Relaxed point defects in AsO2 (C2/c)

Each is one defect in a periodic cell, named by the atoms that it adds and removes. Nearby atoms may have rearranged, and its site needn't be the most stable one. Unless it was free, the lattice is the bulk crystal's, which may come from another functional.

One interstitial H atom (As32HO64, charge +1), loosely relaxed in r2SCAN+rVV10:
97
Lattice="-2.4098 0 9.7301 -1.2049 -8.9392 4.8651 10.1493 0 4.9722" pbc="T T T"
O 0.525 -1.813 2.255
As 2.261 -1.229 2.421
O 3.978 -0.462 2.668
O 1.391 -4.197 3.315
As -0.894 -5.819 3.667
O 2.436 -1.952 4.055
O -0.117 -7.157 4.684
O -0.111 -2.67 4.702
O 5.58 -0.409 4.744
As 1.623 -3.348 4.905
As 7.307 -1.122 4.959
O 3.359 -4.027 5.107
O 0.803 -4.743 5.737
O 0.82 -0.251 5.702
O 6.464 -2.483 5.807
As 4.187 -5.356 6.104
As -1.514 -3.142 6.117
As 4.151 -0.884 6.145
O 1.861 -2.491 6.485
O 7.549 -0.238 6.535
O 1.707 -7.055 6.573
O -0.729 -6.277 7.135
O -0.702 -1.806 7.111
O 4.966 -4.07 7.171
As 1.009 -5.54 7.339
As 1.025 -1.127 7.329
As 6.697 -3.356 7.388
H 0.852 -7.935 7.486
O 2.736 -4.906 7.539
O 2.753 -0.425 7.547
O 8.43 -2.639 7.608
O 0.341 -8.606 8.097
O 5.844 -6.472 8.241
O 0.16 -4.201 8.165
O 5.85 -1.992 8.236
As -2.108 -5.811 8.539
As 3.604 -8.061 8.554
As 3.55 -3.586 8.565
As 9.187 -1.354 8.682
O 1.253 -1.992 8.919
O 6.95 -8.699 8.969
O 1.236 -6.422 8.95
O 6.934 -4.226 8.97
O -1.295 -7.139 9.562
O 4.36 -4.887 9.608
O -1.302 -2.664 9.563
O 4.369 -0.403 9.606
As 6.09 -5.586 9.817
As 0.423 -3.375 9.755
As 6.085 -1.117 9.818
As 0.439 -7.762 9.861
O 2.151 -8.494 9.991
O 7.813 -6.294 10.031
O 2.149 -4.069 9.959
O 7.832 -1.831 10.029
O -0.409 -4.74 10.613
O -0.393 -0.308 10.588
O 5.245 -6.946 10.675
O 5.259 -2.481 10.671
As 2.974 -5.37 11.002
As -2.71 -3.128 10.97
As 2.957 -0.909 10.992
As 8.57 -7.594 11.067
O 0.699 -2.55 11.349
O 0.662 -6.952 11.428
O 6.337 -4.715 11.402
O 6.345 -0.243 11.397
O 3.761 -8.524 12.048
O -1.909 -6.278 12.002
O 3.763 -4.055 12.038
As -0.181 -5.565 12.228
As 5.487 -7.822 12.255
As 5.499 -3.354 12.255
O 1.55 -4.894 12.43
O 7.219 -7.115 12.472
O 7.233 -2.648 12.466
O -1.011 -8.685 13.014
O 4.647 -6.463 13.112
O 4.657 -1.992 13.105
As 2.361 -8.037 13.439
As 2.369 -3.567 13.428
As 8.026 -1.342 13.514
O 5.745 -8.706 13.831
O 0.022 -6.435 13.841
O 5.738 -4.227 13.838
O 3.164 -4.875 14.479
As -0.798 -7.848 14.606
As 4.903 -5.59 14.691
O 0.94 -8.511 14.85
O 6.625 -6.304 14.903
O 6.633 -1.824 14.902
O 4.044 -6.946 15.541
As 7.416 -7.6 15.951
O 5.139 -4.716 16.272
O 2.564 -8.543 16.903
As 4.294 -7.824 17.119
O 6.023 -7.115 17.328

One interstitial H atom (As32HO64, charge -1), loosely relaxed in r2SCAN+rVV10:
97
Lattice="-2.4098 0 9.7301 -1.2049 -8.9392 4.8651 10.1493 0 4.9722" pbc="T T T"
O 0.502 -1.883 2.21
As 2.245 -1.159 2.378
O 3.991 -0.443 2.637
O 1.368 -4.147 3.303
As -0.874 -1.365 3.653
O 2.459 -1.964 4.026
O -0.112 -7.146 4.677
O -0.096 -2.672 4.697
O 5.66 -0.46 4.718
As 1.644 -3.323 4.901
As 7.349 -1.134 4.933
O 3.385 -4.02 5.073
O 0.801 -4.713 5.724
O 6.512 -2.499 5.789
O 0.664 -0.372 5.822
As -1.47 -7.59 6.094
As 4.149 -5.357 6.111
As 4.26 -0.951 6.105
O 1.847 -6.992 6.491
O 1.91 -2.532 6.488
O 7.585 -0.257 6.52
O -0.699 -6.273 7.119
O 5.003 -4.054 7.151
O -0.731 -1.908 7.186
As 1.046 -5.569 7.303
As 1.03 -1.184 7.306
As 6.729 -3.367 7.371
O 2.808 -4.819 7.456
O 2.796 -0.443 7.487
O 8.456 -2.685 7.595
O 0.172 -8.759 7.966
O 5.868 -6.477 8.218
O 0.191 -4.202 8.154
O 5.906 -1.997 8.219
As 3.617 -3.548 8.508
As -2.097 -1.385 8.527
As 3.576 -8.075 8.592
As 9.226 -5.838 8.601
O 1.406 -6.374 8.81
O 6.988 -8.718 8.946
O 1.256 -1.976 8.908
O 6.939 -4.239 8.958
O -1.468 -7.068 9.499
As 0.454 -7.88 9.587
O 4.367 -4.895 9.572
O -1.311 -2.711 9.562
O 4.411 -0.432 9.572
As 0.434 -3.386 9.734
As 6.115 -5.618 9.796
As 6.133 -1.121 9.803
O 2.336 -8.591 9.941
O 2.185 -4.02 9.931
O 7.827 -6.307 10.022
O 7.859 -1.828 10.024
O -0.34 -0.319 10.483
O 5.242 -6.967 10.639
O -0.34 -4.778 10.611
O 5.288 -2.494 10.636
As -2.657 -7.576 10.869
As 2.984 -5.344 10.924
As 2.977 -0.886 10.991
As 8.624 -3.161 11.067
O 0.677 -2.53 11.324
O 6.323 -4.735 11.377
O 6.366 -0.258 11.38
O 0.573 -6.96 11.637
O 3.825 -8.574 12.028
O -1.921 -6.25 11.983
O 3.773 -4.06 11.995
H 0.02 -7.672 12.115
As 5.518 -7.836 12.226
As 5.496 -3.362 12.222
As -0.182 -5.488 12.28
O 7.194 -7.093 12.416
O 1.552 -4.84 12.412
O 7.219 -2.675 12.45
O -0.863 -8.591 12.994
O 4.64 -6.483 13.074
O 4.679 -2.007 13.075
As 2.413 -8.083 13.394
As 2.381 -3.558 13.413
As 7.927 -5.769 13.476
O 5.776 -8.698 13.818
O 5.709 -4.236 13.801
O -0.014 -6.328 13.91
O 3.168 -4.881 14.444
As -0.754 -7.802 14.639
As 4.867 -5.599 14.659
O 1.002 -8.497 14.824
O 6.568 -6.261 14.868
O 6.64 -1.864 14.878
O 4.038 -6.962 15.514
As 7.423 -3.182 15.923
O 5.127 -4.73 16.249
O 2.613 -8.563 16.881
As 4.315 -7.836 17.096
O 6.005 -7.115 17.312

One interstitial H atom (As32HO64, atomic moments summing to 0.9 μB), loosely relaxed in r2SCAN+rVV10:
97
Lattice="-2.4098 0 9.7301 -1.2049 -8.9392 4.8651 10.1493 0 4.9722" pbc="T T T"
O 0.51 -1.861 2.218
As 2.253 -1.165 2.401
O 3.985 -0.44 2.643
O 1.36 -4.158 3.309
As -0.894 -1.362 3.636
O 2.476 -1.983 4.028
O -0.105 -7.14 4.669
O -0.087 -2.648 4.696
O 5.621 -0.441 4.72
As 1.642 -3.336 4.9
As 7.331 -1.128 4.931
O 3.372 -4.048 5.086
O 0.802 -4.716 5.728
O 0.785 -0.315 5.749
O 6.499 -2.497 5.784
As -1.487 -7.603 6.064
As 4.16 -5.367 6.127
As -1.501 -3.14 6.08
As 4.217 -0.933 6.121
O 1.858 -6.971 6.489
O 1.908 -2.523 6.485
O 7.571 -0.259 6.515
O -0.702 -6.29 7.102
O -0.698 -1.853 7.134
O 4.987 -4.056 7.159
As 1.032 -5.582 7.31
As 1.048 -1.177 7.31
As 6.72 -3.366 7.368
O 2.787 -4.867 7.508
O 2.803 -0.439 7.501
O 8.456 -2.681 7.586
O 0.189 -8.743 8.05
O 5.864 -6.473 8.218
O 0.191 -4.214 8.161
O 5.896 -1.997 8.217
As 3.596 -3.565 8.533
As -2.107 -1.369 8.521
As 3.581 -8.073 8.571
As 9.236 -5.821 8.609
O 6.971 -8.708 8.947
O 1.284 -6.451 8.877
O 1.259 -1.977 8.907
O 6.941 -4.238 8.954
O -1.368 -7.109 9.517
O -1.301 -2.685 9.547
As 0.433 -7.911 9.615
O 4.37 -4.894 9.591
O 4.408 -0.43 9.584
As 0.435 -3.375 9.737
As 6.116 -5.609 9.8
As 6.131 -1.125 9.804
O 2.235 -8.573 9.94
O 2.172 -4.045 9.935
O 7.832 -6.307 10.012
O 7.856 -1.827 10.012
O -0.362 -0.289 10.527
O 5.256 -6.963 10.645
O -0.368 -4.753 10.608
O 5.287 -2.493 10.643
As -2.699 -7.569 10.907
As 2.999 -5.347 10.944
As 2.974 -0.889 10.992
O 0.682 -2.522 11.323
O 6.341 -4.732 11.382
O 6.367 -0.254 11.383
O 0.537 -6.985 11.51
O 3.807 -8.554 12.022
O -1.928 -6.246 11.983
O 3.775 -4.06 12.007
H 0.028 -7.673 12.057
As 5.521 -7.834 12.229
As 5.508 -3.362 12.226
As -0.19 -5.478 12.255
O 7.22 -7.117 12.426
O 1.544 -4.858 12.408
O 7.238 -2.663 12.445
O -0.867 -8.608 12.972
O 4.655 -6.475 13.077
O 4.679 -1.999 13.075
As 2.427 -8.076 13.415
As 2.376 -3.577 13.425
As 8.001 -5.804 13.462
O 5.765 -8.701 13.816
O 0.022 -6.381 13.84
O 5.727 -4.231 13.81
O 3.169 -4.893 14.453
As -0.753 -7.807 14.639
As 4.885 -5.597 14.66
O 0.992 -8.508 14.826
O 6.605 -6.279 14.865
O 6.644 -1.842 14.871
O 4.053 -6.964 15.513
As 7.433 -3.16 15.908
O 5.132 -4.731 16.248
O 2.593 -8.547 16.89
As 4.309 -7.832 17.096
O 6.016 -7.113 17.307
